Relaxed structures from a DFT study of a regular Si atom (as a self-trapping site) near the interface of monoclinic HfO2(001) on amorphous SiO2

They can include metastable forms and reference structures, such as a clean host or a free molecule. Learned potentials proposed many of the starting structures, and made any amorphous part.

A periodic cell (Hf50O178Si39, charge -1, net moment 1 μB), relaxed in r2SCAN:
267
Lattice="11.4649 0 0 0.1224 11.5557 0 0 0 26.6217" pbc="T T T"
O 10.49 1.838 0.102
O 0.525 4.087 0.051
O 2.868 8.65 0.085
O 7.927 8.839 0.107
O 3.446 11.328 0.081
O 1.157 6.737 0.19
O 6.155 4.173 0.3
O 2.77 2.304 0.505
O 9.636 5.304 0.521
O 0.577 9.318 0.51
O 7.445 0.255 0.623
Hf 5.668 11.411 0.705
O 5.439 7.021 0.762
Hf 3.528 6.787 0.963
Hf 9.984 9.024 0.98
Hf 0.774 2.24 1.228
Hf 7.758 4.496 1.248
Hf 9.115 0.793 1.408
Hf 4.73 3.201 1.394
Hf 0.127 5.591 1.586
Hf 2.403 10.107 1.55
O 3.608 4.899 1.74
Hf 6.815 7.988 1.683
O 1.188 0.323 1.766
O 8.309 2.692 1.804
O 5.855 9.732 1.886
O 10.621 7.359 1.991
O 5.472 1.45 2.36
O 10.127 10.695 2.393
O 0.91 3.781 2.543
O 7.745 6.17 2.462
O 3.291 8.366 2.559
O 10.811 1.754 2.739
O 8.609 8.677 2.718
O 6.294 4.023 2.823
O 1.688 6.286 2.794
O 3.863 10.979 2.764
O 3.549 2.865 3.231
O 10.328 5.125 3.23
O 8.142 0.568 3.286
O 1.249 9.749 3.266
O 5.891 7.59 3.501
Hf 0.213 0.015 3.661
Hf 7.143 2.303 3.702
Hf 2.616 4.628 3.7
Hf 9.489 6.982 3.718
Hf 4.837 9.362 3.753
Hf 3.974 1.063 4.038
Hf 1.774 7.942 4.13
Hf 8.666 10.309 4.105
Hf 10.856 3.362 4.168
Hf 6.318 5.693 4.186
O 1.937 0.8 4.398
O 6.653 10.046 4.449
O 8.853 3.049 4.504
O 4.321 5.399 4.463
O 11.227 7.572 4.546
O 5.869 1.326 5.035
O 10.55 10.563 5.04
O 1.314 3.646 5.098
O 8.226 5.937 5.117
O 3.649 8.26 5.149
O 11.152 1.479 5.335
O 4.374 10.739 5.34
O 6.602 3.792 5.39
O 2.06 6.088 5.39
O 8.949 8.398 5.364
O 3.598 2.047 5.908
O 1.362 8.979 5.908
O 8.281 11.303 5.928
O 10.498 4.381 5.965
O 5.955 6.588 6.055
Hf 1.592 1.748 6.297
Hf 10.85 8.626 6.343
Hf 6.278 10.967 6.307
Hf 8.476 4.064 6.369
Hf 3.92 6.356 6.381
Hf 9.907 0.424 6.722
Hf 5.316 2.762 6.738
Hf 3.106 9.662 6.747
Hf 0.781 5.069 6.796
Hf 7.697 7.353 6.802
O 2.141 11.459 7.029
O 8.971 2.242 7.129
O 4.358 4.533 7.129
O 6.709 9.128 7.085
O 11.306 6.856 7.208
O 10.885 10.279 7.637
O 6.215 1.048 7.661
O 1.653 3.351 7.712
O 8.576 5.656 7.776
O 4.006 7.96 7.752
O 0.101 1.292 7.948
O 4.78 10.527 7.931
O 7.018 3.627 8.003
O 2.441 5.926 8.004
O 9.351 8.203 8.017
O 8.833 0.087 8.521
O 2.003 9.322 8.483
O 4.288 2.44 8.558
O 11.168 4.72 8.625
O 6.678 7.052 8.684
Hf 7.913 1.881 8.917
Hf 1.096 11.12 8.881
Hf 3.321 4.224 9.008
Hf 5.659 8.814 8.955
Hf 10.23 6.525 9.07
Hf 4.719 0.602 9.302
Hf 0.172 2.902 9.387
Hf 2.506 7.563 9.448
Hf 9.382 9.829 9.359
Hf 7.096 5.224 9.48
O 2.721 0.254 9.665
O 7.394 9.548 9.711
O 5.087 4.929 9.812
O 9.645 2.431 9.868
O 0.503 7.17 9.88
O 11.262 10.132 10.199
O 6.614 0.839 10.258
O 2.039 3.156 10.306
O 9.006 5.379 10.416
O 4.423 7.788 10.379
O 0.475 0.985 10.547
O 7.34 3.291 10.546
O 5.156 10.255 10.52
O 2.719 5.731 10.569
O 9.668 7.928 10.712
O 4.342 1.612 11.095
O 2.107 8.86 11.091
O 8.977 10.943 11.143
O 11.279 3.84 11.264
Hf 2.331 1.189 11.541
O 6.742 6.036 11.496
Hf 9.248 3.624 11.597
Hf 4.641 5.822 11.64
Hf 7.066 10.443 11.606
Hf 0.116 8.254 11.699
Hf 6.158 2.19 11.821
Hf 10.764 11.528 11.828
Hf 3.866 9.428 11.889
Hf 1.647 4.583 12.013
Hf 8.399 6.987 12.346
O 7.515 8.724 12.342
O 3.052 11.122 12.36
O 5.077 3.804 12.615
O 1.452 6.94 12.607
O 11.017 9.835 12.719
O 9.668 1.619 12.818
O 7.225 0.645 12.896
O 2.564 2.835 12.867
O 3.995 7.725 13.039
O 0.716 0.647 13.143
O 7.653 3.049 13.061
O 9.381 4.907 13.112
O 10.476 7.057 13.141
O 5.482 10.454 13.103
O 3.251 5.399 13.303
Si 4.012 3.02 13.578
O 0.525 4.782 13.644
Si 2.703 6.902 13.617
O 4.78 1.521 13.653
Si 8.276 1.676 13.657
Si 10.636 5.576 13.912
O 8.065 6.913 14.342
O 1.604 9.816 14.288
Si 5.167 11.532 14.264
Si 0.849 11.288 14.463
O 3.842 3.454 15.085
O 2.291 7.397 15.115
O 3.957 10.938 15.122
O 10.805 11.045 15.067
O 8.209 1.648 15.286
O 6.154 0.191 15.415
O 10.453 5.412 15.526
O 8.94 9.133 15.51
Si 1.587 8.789 15.555
O 1.56 0.42 15.701
Si 8.225 7.67 15.731
O 11.492 8.637 15.939
Si 10.332 9.783 15.98
Si 6.892 1.356 16.236
Si 2.906 11.099 16.32
O 5.991 2.71 16.425
O 6.77 7.859 16.396
Si 4.6 3.561 16.487
O 2.389 9.6 16.729
O 4.78 5.145 16.752
O 9.043 6.925 16.956
Si 10.272 5.883 17.053
O 10.194 10.325 17.485
O 3.431 0.316 17.575
O 3.548 2.978 17.559
O 0.158 6.603 17.586
O 4.574 7.701 17.64
O 7.206 0.776 17.718
Si 6.086 8.311 17.766
Si 4.205 6.137 17.901
O 6.314 9.898 17.874
O 2.626 5.98 18.107
O 10.023 4.712 18.203
Si 3.084 1.683 18.381
O 1.503 1.694 18.688
Si 7.029 11.074 18.723
Si 1.218 6.375 18.772
Si 10.058 10.575 19.058
O 4.978 5.649 19.236
O 6.657 7.685 19.168
O 10.738 0.365 19.444
O 8.464 10.675 19.389
O 1.377 7.717 19.643
O 3.965 1.719 19.719
Si 10.713 4.392 19.667
O 0.663 5.184 19.718
Si 0.38 1.468 19.836
O 10.765 9.368 19.887
O 5.943 11.373 19.885
O 11.011 2.837 19.959
Si 6.139 6.425 20.037
O 7.38 5.445 20.313
Si 0.744 8.922 20.485
O 1.822 10.144 20.452
Si 4.821 0.78 20.703
O 9.797 4.867 20.921
O 1.179 1.018 21.199
O 5.846 1.712 21.523
Si 8.329 5.019 21.549
O 5.46 6.82 21.467
Si 2.191 11.254 21.591
O 3.8 11.549 21.582
O 5.218 4.194 21.979
O 0.55 8.49 22.041
O 7.751 3.602 22.151
Si 6.249 3.006 22.378
Si 5.028 5.701 22.557
O 8.291 6.204 22.68
O 1.697 10.624 23.024
O 3.538 5.835 23.103
Si 0.732 9.34 23.405
O 6 5.832 23.844
O 6.063 2.488 23.91
O 10.754 9.812 23.936
Si 7.389 6.613 23.986
O 10.118 0.701 24.326
O 7.098 8.174 24.252
O 11.23 2.985 24.414
O 1.704 4.678 24.359
O 8.263 10.416 24.496
O 3.53 1.443 24.585
Si 3.212 5.185 24.564
O 1.324 8.414 24.589
O 10.705 5.504 24.751
Si 9.792 10.766 24.799
Si 4.807 2.441 24.909
O 4.141 3.902 24.929
Si 0.326 4.36 25.065
Si 11.086 1.609 25.204
O 8.141 6.029 25.299
Si 7.256 9.419 25.301
O 1.122 1.06 25.65
O 3.439 6.236 25.708
O 5.926 10.207 25.721
Si 9.682 6.222 25.774
Si 2.753 1.098 25.973
O 10.13 7.734 25.992
Si 1.368 8.224 26.191
O 5.215 1.84 26.375
O 9.965 10.766 26.414

A periodic cell (Hf50O178Si39), relaxed in r2SCAN:
267
Lattice="11.4649 0 0 0.1224 11.5557 0 0 0 26.6217" pbc="T T T"
O 0.54 4.083 0.047
O 10.493 1.844 0.106
O 2.883 8.642 0.073
O 7.943 8.838 0.109
O 3.449 11.322 0.074
O 1.175 6.73 0.197
O 6.16 4.159 0.3
O 2.78 2.298 0.503
O 9.65 5.298 0.528
O 0.589 9.313 0.496
O 7.449 0.261 0.618
O 5.467 7.012 0.744
Hf 5.677 11.405 0.685
Hf 3.555 6.781 0.94
Hf 10.002 9.017 0.976
Hf 0.783 2.235 1.222
Hf 7.766 4.491 1.242
Hf 9.124 0.786 1.401
Hf 4.731 3.192 1.379
Hf 2.411 10.099 1.532
Hf 0.138 5.582 1.58
O 3.619 4.9 1.742
Hf 6.832 7.984 1.675
O 1.195 0.317 1.767
O 8.319 2.691 1.814
O 5.869 9.726 1.883
O 10.643 7.357 2.004
O 5.478 1.449 2.357
O 10.134 10.69 2.397
O 0.918 3.774 2.542
O 7.757 6.163 2.466
O 3.297 8.357 2.544
O 10.822 1.747 2.746
O 8.623 8.667 2.721
O 6.304 4.021 2.825
O 1.686 6.27 2.809
O 3.868 10.97 2.757
O 3.547 2.854 3.223
O 10.332 5.113 3.232
O 1.244 9.733 3.242
O 8.145 0.559 3.281
O 5.895 7.578 3.491
Hf 0.222 0.002 3.651
Hf 7.159 2.299 3.69
Hf 2.626 4.62 3.693
Hf 9.503 6.97 3.714
Hf 4.847 9.353 3.732
Hf 3.985 1.056 4.019
Hf 1.776 7.936 4.105
Hf 8.677 10.302 4.094
Hf 10.867 3.355 4.163
Hf 6.33 5.688 4.176
O 1.949 0.779 4.404
O 8.866 3.033 4.522
O 4.331 5.392 4.465
O 6.664 10.029 4.452
O 11.236 7.539 4.57
O 5.877 1.315 5.031
O 10.554 10.556 5.04
O 1.321 3.638 5.099
O 8.235 5.928 5.129
O 3.648 8.247 5.126
O 11.165 1.471 5.347
O 4.385 10.729 5.329
O 6.615 3.78 5.392
O 2.068 6.077 5.411
O 8.963 8.388 5.373
O 3.61 2.046 5.898
O 1.361 9.007 5.861
O 8.287 11.307 5.922
O 10.509 4.389 5.973
O 5.967 6.59 6.053
Hf 1.609 1.737 6.285
Hf 10.865 8.617 6.341
Hf 6.29 10.957 6.293
Hf 8.488 4.062 6.369
Hf 3.936 6.354 6.362
Hf 9.909 0.418 6.71
Hf 5.341 2.734 6.715
Hf 3.107 9.656 6.701
Hf 0.789 5.057 6.798
Hf 7.715 7.343 6.799
O 4.383 4.521 7.123
O 6.723 9.121 7.092
O 2.162 11.46 7.051
O 8.999 2.251 7.155
O 11.351 6.863 7.261
O 10.876 10.281 7.638
O 6.233 1.04 7.659
O 1.653 3.337 7.711
O 3.997 7.976 7.713
O 8.593 5.649 7.803
O 4.782 10.522 7.925
O 0.111 1.274 7.97
O 7.023 3.623 8.009
O 2.471 5.898 8.029
O 9.361 8.192 8.019
O 1.933 9.265 8.391
O 8.827 0.094 8.514
O 4.291 2.409 8.547
O 11.173 4.693 8.662
O 6.677 7.041 8.687
Hf 7.923 1.881 8.915
Hf 5.655 8.806 8.931
Hf 1.102 11.088 8.876
Hf 3.394 4.218 8.964
Hf 10.239 6.519 9.087
Hf 4.709 0.577 9.297
Hf 0.189 2.86 9.367
Hf 2.463 7.579 9.388
Hf 9.363 9.833 9.351
Hf 7.077 5.222 9.486
O 2.724 0.184 9.696
O 7.38 9.547 9.719
O 9.67 2.437 9.911
O 5.1 4.896 9.853
O 0.53 7.08 9.962
O 11.247 10.131 10.204
O 6.582 0.855 10.256
O 2.088 3.125 10.283
O 4.369 7.7 10.287
O 7.357 3.294 10.547
O 8.999 5.401 10.487
O 5.133 10.188 10.529
O 0.49 0.975 10.565
O 2.796 5.58 10.663
O 9.667 7.967 10.679
O 2.125 8.948 10.913
O 4.322 1.565 11.118
O 8.953 11.001 11.114
O 11.332 3.829 11.331
O 6.731 6.119 11.508
Hf 2.351 1.048 11.586
Hf 9.249 3.632 11.615
Hf 0.143 8.391 11.648
Hf 7.037 10.498 11.595
Hf 10.598 0.034 11.837
Hf 6.125 2.24 11.798
Hf 4.679 6.069 11.751
Hf 1.697 4.397 11.888
Hf 3.869 9.305 11.905
Hf 8.4 7.098 12.314
O 7.595 8.819 12.384
O 3.046 11.028 12.445
O 4.945 3.839 12.554
O 10.955 9.896 12.723
O 9.635 1.668 12.835
O 1.574 7.519 12.766
O 4.51 7.685 12.849
O 7.196 0.729 12.866
O 2.521 2.791 12.882
O 7.617 3.13 13.054
O 10.465 7.086 13.064
O 5.494 10.494 13.076
O 0.705 0.629 13.167
O 9.624 4.735 13.22
O 3.127 5.468 13.231
Si 3.985 3.007 13.587
O 4.75 1.534 13.68
Si 8.231 1.749 13.663
O 0.777 5.301 13.708
Si 2.017 6.475 13.851
Si 10.63 5.715 13.963
O 8.176 6.877 14.328
O 1.557 9.781 14.343
Si 5.149 11.52 14.266
Si 0.827 11.259 14.49
O 3.802 3.529 15.061
O 3.957 10.899 15.129
O 10.774 11.057 15.085
O 8.163 1.701 15.285
O 2.124 7.25 15.271
O 6.157 0.182 15.393
O 8.902 9.141 15.526
O 10.588 5.493 15.564
Si 1.528 8.744 15.6
O 1.559 0.388 15.716
Si 8.23 7.657 15.727
O 11.426 8.642 15.978
Si 10.286 9.807 16.006
Si 6.858 1.35 16.239
Si 2.9 11.046 16.326
O 5.92 2.68 16.414
O 6.76 7.806 16.363
Si 4.544 3.548 16.49
O 2.384 9.543 16.739
O 4.752 5.116 16.787
O 9.044 6.911 16.952
Si 10.304 5.923 17.107
O 3.463 2.927 17.505
O 10.15 10.367 17.501
O 3.424 0.263 17.581
O 4.579 7.685 17.637
O 7.185 0.764 17.712
O 0.154 6.67 17.675
Si 6.095 8.282 17.744
O 6.339 9.869 17.842
Si 4.2 6.13 17.928
O 2.622 5.976 18.137
O 10.058 4.721 18.211
Si 3.055 1.635 18.371
O 1.48 1.621 18.695
Si 7.014 11.053 18.716
Si 1.236 6.391 18.834
O 6.678 7.662 19.143
Si 10.035 10.573 19.084
O 4.981 5.647 19.259
O 8.439 10.665 19.409
O 10.705 0.355 19.507
O 3.964 1.718 19.688
Si 10.732 4.391 19.687
O 1.424 7.725 19.704
O 0.677 5.188 19.757
Si 0.367 1.45 19.863
O 10.766 9.347 19.863
O 5.907 11.345 19.858
O 11.024 2.836 19.953
Si 6.16 6.42 20.04
O 7.399 5.438 20.313
Si 0.741 8.937 20.5
O 1.802 10.171 20.465
Si 4.814 0.778 20.682
O 9.809 4.858 20.934
O 1.17 1.034 21.233
O 5.856 1.71 21.48
O 5.493 6.822 21.474
O 3.672 0.013 21.58
Si 8.338 5.005 21.555
Si 2.188 11.269 21.61
O 5.233 4.191 21.969
O 7.76 3.584 22.146
O 0.527 8.513 22.052
Si 6.255 2.992 22.357
Si 5.045 5.697 22.552
O 8.301 6.183 22.693
O 1.709 10.627 23.044
O 3.551 5.827 23.089
Si 0.74 9.346 23.419
O 6.056 2.46 23.884
O 6.005 5.82 23.851
Si 7.395 6.596 23.993
O 10.772 9.817 23.974
O 10.112 0.707 24.334
O 7.115 8.16 24.256
O 11.237 2.985 24.411
O 1.713 4.677 24.35
Si 3.224 5.175 24.547
O 8.271 10.412 24.501
O 3.525 1.433 24.576
O 1.335 8.396 24.583
O 10.713 5.501 24.754
Si 9.795 10.772 24.812
Si 4.808 2.426 24.89
O 4.149 3.89 24.921
Si 0.337 4.358 25.059
Si 11.087 1.614 25.205
O 8.145 6.017 25.315
Si 7.268 9.408 25.298
O 1.121 1.063 25.661
O 3.454 6.225 25.695
O 5.936 10.191 25.721
Si 9.689 6.212 25.777
Si 2.756 1.093 25.967
O 10.141 7.723 26.003
Si 1.382 8.212 26.182
O 5.217 1.828 26.361
O 9.966 10.773 26.43

A periodic cell (Hf50O178Si39, charge -2), relaxed in r2SCAN:
267
Lattice="11.4649 0 0 0.1224 11.5557 0 0 0 26.6217" pbc="T T T"
O 10.493 1.855 0.111
O 0.541 4.094 0.059
O 2.877 8.654 0.099
O 7.939 8.842 0.117
O 3.449 11.322 0.084
O 1.159 6.745 0.185
O 6.168 4.171 0.291
O 2.773 2.298 0.512
O 9.658 5.311 0.542
O 0.588 9.323 0.532
O 7.452 0.256 0.631
Hf 5.673 11.415 0.718
O 5.449 7.008 0.797
Hf 3.532 6.795 0.992
Hf 9.994 9.03 0.998
Hf 0.779 2.243 1.241
Hf 7.763 4.505 1.253
Hf 9.123 0.798 1.422
Hf 4.744 3.208 1.392
Hf 0.144 5.602 1.603
Hf 2.414 10.113 1.573
O 3.602 4.892 1.724
Hf 6.831 7.989 1.701
O 1.189 0.32 1.77
O 8.322 2.702 1.797
O 5.866 9.73 1.879
O 10.634 7.367 1.998
O 5.487 1.456 2.349
O 10.147 10.697 2.405
O 0.927 3.788 2.542
O 7.769 6.173 2.478
O 3.307 8.376 2.567
O 10.817 1.761 2.742
O 8.624 8.685 2.723
O 6.306 4.033 2.815
O 1.714 6.31 2.795
O 3.89 10.993 2.752
O 3.587 2.886 3.243
O 8.165 0.58 3.292
O 10.372 5.151 3.267
O 1.295 9.772 3.326
O 5.928 7.613 3.521
Hf 0.219 0.026 3.684
Hf 7.161 2.317 3.705
Hf 2.634 4.64 3.702
Hf 9.51 7.002 3.745
Hf 4.858 9.374 3.758
Hf 3.987 1.073 4.039
Hf 8.691 10.311 4.127
Hf 10.864 3.36 4.178
Hf 6.348 5.702 4.203
Hf 1.788 7.948 4.17
O 1.951 0.834 4.369
O 4.34 5.447 4.423
O 6.667 10.079 4.436
O 8.86 3.068 4.496
O 11.245 7.631 4.544
O 5.888 1.343 5.032
O 1.333 3.652 5.08
O 8.263 5.946 5.14
O 3.67 8.286 5.145
O 10.575 10.569 5.062
O 11.162 1.483 5.333
O 4.385 10.759 5.333
O 6.616 3.811 5.382
O 2.075 6.084 5.386
O 8.964 8.414 5.366
O 3.614 2.025 5.912
O 8.295 11.312 5.928
O 10.518 4.297 6.003
O 1.4 8.882 6.049
O 5.977 6.582 6.062
Hf 1.603 1.76 6.292
Hf 6.297 10.99 6.308
Hf 8.489 4.069 6.398
Hf 3.943 6.386 6.364
Hf 10.855 8.592 6.411
Hf 9.909 0.436 6.747
Hf 5.333 2.776 6.73
Hf 0.796 5.045 6.788
Hf 7.737 7.355 6.842
Hf 3.145 9.706 6.764
O 2.091 11.446 6.985
O 8.95 2.243 7.137
O 4.326 4.54 7.064
O 11.183 6.732 7.107
O 6.715 9.139 7.054
O 6.223 1.065 7.669
O 1.666 3.329 7.677
O 4.008 7.965 7.722
O 10.903 10.286 7.667
O 8.597 5.641 7.817
O 0.088 1.3 7.949
O 4.812 10.572 7.904
O 7.008 3.637 7.998
O 2.427 5.941 8.016
O 9.351 8.211 8.01
O 8.822 0.11 8.519
O 4.331 2.496 8.537
O 11.249 4.716 8.691
O 6.702 7.091 8.681
O 2.301 9.511 8.671
Hf 5.677 8.864 8.929
Hf 1.127 11.161 8.905
Hf 7.866 1.904 8.96
Hf 3.377 4.267 8.981
Hf 10.35 6.498 9.164
Hf 4.7 0.643 9.316
O 0.458 7.772 9.346
Hf 9.404 9.848 9.347
Hf 0.149 2.848 9.391
Hf 2.463 7.59 9.392
Hf 7.104 5.237 9.482
O 2.698 0.458 9.594
O 7.4 9.597 9.687
O 5.094 5.016 9.754
O 9.599 2.476 9.854
O 1.994 3.325 10.245
O 11.298 10.177 10.227
O 6.555 0.898 10.327
O 4.427 7.844 10.305
O 8.983 5.398 10.466
O 5.141 10.273 10.5
O 0.496 1.003 10.558
O 7.301 3.33 10.58
O 2.837 5.74 10.618
O 9.621 7.998 10.671
O 4.269 1.732 11.04
O 0.143 6.189 11.133
O 8.987 11.008 11.093
O 2.091 8.45 11.323
O 11.229 3.557 11.376
O 6.743 6.189 11.463
Hf 11.515 8.313 11.541
Hf 2.346 1.233 11.607
Hf 9.187 3.629 11.628
Hf 7.062 10.513 11.581
Hf 1.34 4.776 11.74
Hf 4.703 6.148 11.674
Hf 10.633 0.017 11.85
Hf 3.925 9.312 11.917
Hf 5.999 2.219 11.955
O 2.965 11.038 12.178
Hf 8.419 7.092 12.315
O 4.96 4.033 12.418
O 7.61 8.821 12.357
O 10.967 9.863 12.682
O 9.647 1.664 12.843
O 2.452 2.97 12.816
O 7.264 0.634 12.889
O 4.506 7.667 12.869
O 7.621 3.085 13.111
O 9.516 4.984 13.094
O 5.481 10.39 13.059
O 0.713 0.708 13.182
O 10.494 7.309 13.246
O 3.065 5.355 13.31
Si 3.692 3.801 13.418
O 4.888 1.425 13.522
Si 8.249 1.686 13.667
O 0.673 5.308 13.683
Si 10.591 5.831 13.939
O 1.52 9.861 14.22
Si 5.188 11.522 14.192
O 8.138 6.929 14.344
Si 0.805 11.322 14.477
Si 2.024 5.675 14.835
O 1.93 7.347 14.785
O 4.117 3.483 14.9
O 3.923 10.952 15.018
O 10.736 11.111 15.043
O 8.179 1.613 15.295
O 6.148 0.072 15.41
Si 1.475 8.745 15.395
O 10.501 5.503 15.539
O 8.853 9.214 15.552
Si 8.218 7.713 15.727
O 1.52 0.335 15.766
O 11.405 8.7 15.919
Si 10.269 9.858 15.97
Si 6.87 1.245 16.225
Si 2.902 10.961 16.241
Si 4.587 3.434 16.413
O 6.748 7.805 16.38
O 5.963 2.575 16.494
O 2.421 9.425 16.555
O 4.767 4.972 16.875
O 9.063 6.998 16.962
Si 10.29 5.964 17.077
O 3.405 2.744 17.274
O 10.18 10.403 17.484
O 3.392 0.093 17.573
O 0.185 6.663 17.622
O 4.569 7.574 17.642
O 7.229 0.661 17.701
Si 6.059 8.231 17.755
O 6.256 9.819 17.897
Si 4.2 6.021 17.962
O 10.023 4.78 18.207
O 2.626 5.904 18.216
Si 3.038 1.524 18.25
O 1.473 1.548 18.647
Si 7.007 10.993 18.719
Si 1.229 6.395 18.819
Si 10.028 10.561 19.064
O 6.661 7.622 19.153
O 4.971 5.597 19.321
O 8.433 10.575 19.403
O 10.659 0.36 19.522
O 3.977 1.693 19.552
Si 10.704 4.408 19.663
O 1.427 7.739 19.678
Si 0.353 1.445 19.811
O 0.621 5.24 19.775
O 11.039 2.85 19.864
O 10.774 9.346 19.853
O 5.937 11.346 19.883
Si 6.146 6.399 20.067
O 7.392 5.428 20.345
O 1.801 10.188 20.445
Si 0.75 8.944 20.485
Si 4.8 0.805 20.614
O 9.789 4.804 20.945
O 1.146 1.056 21.199
O 5.803 1.77 21.424
O 3.652 0.067 21.531
O 5.496 6.839 21.5
Si 8.33 4.989 21.58
Si 2.174 11.301 21.578
O 5.209 4.221 21.999
O 0.554 8.528 22.045
O 7.732 3.579 22.174
Si 6.217 3.004 22.355
Si 5.04 5.726 22.586
O 8.309 6.173 22.714
O 1.709 10.659 23.018
O 3.55 5.872 23.127
Si 0.747 9.375 23.411
O 6.018 2.434 23.865
O 6.011 5.835 23.875
O 10.768 9.843 23.942
Si 7.405 6.607 24.013
O 10.108 0.723 24.341
O 7.123 8.172 24.263
O 11.252 2.992 24.422
O 1.711 4.702 24.364
O 8.273 10.419 24.505
O 3.505 1.441 24.589
Si 3.222 5.2 24.58
O 1.338 8.452 24.598
O 10.708 5.505 24.763
Si 9.798 10.782 24.813
Si 4.789 2.43 24.898
O 4.145 3.902 24.913
Si 0.339 4.37 25.077
Si 11.089 1.621 25.217
O 8.152 6.03 25.333
Si 7.268 9.422 25.314
O 1.117 1.051 25.661
O 3.457 6.238 25.732
O 5.937 10.208 25.725
Si 9.698 6.229 25.796
Si 2.747 1.091 25.985
O 10.142 7.744 25.997
Si 1.377 8.237 26.201
O 5.213 1.841 26.362
O 9.977 10.775 26.425
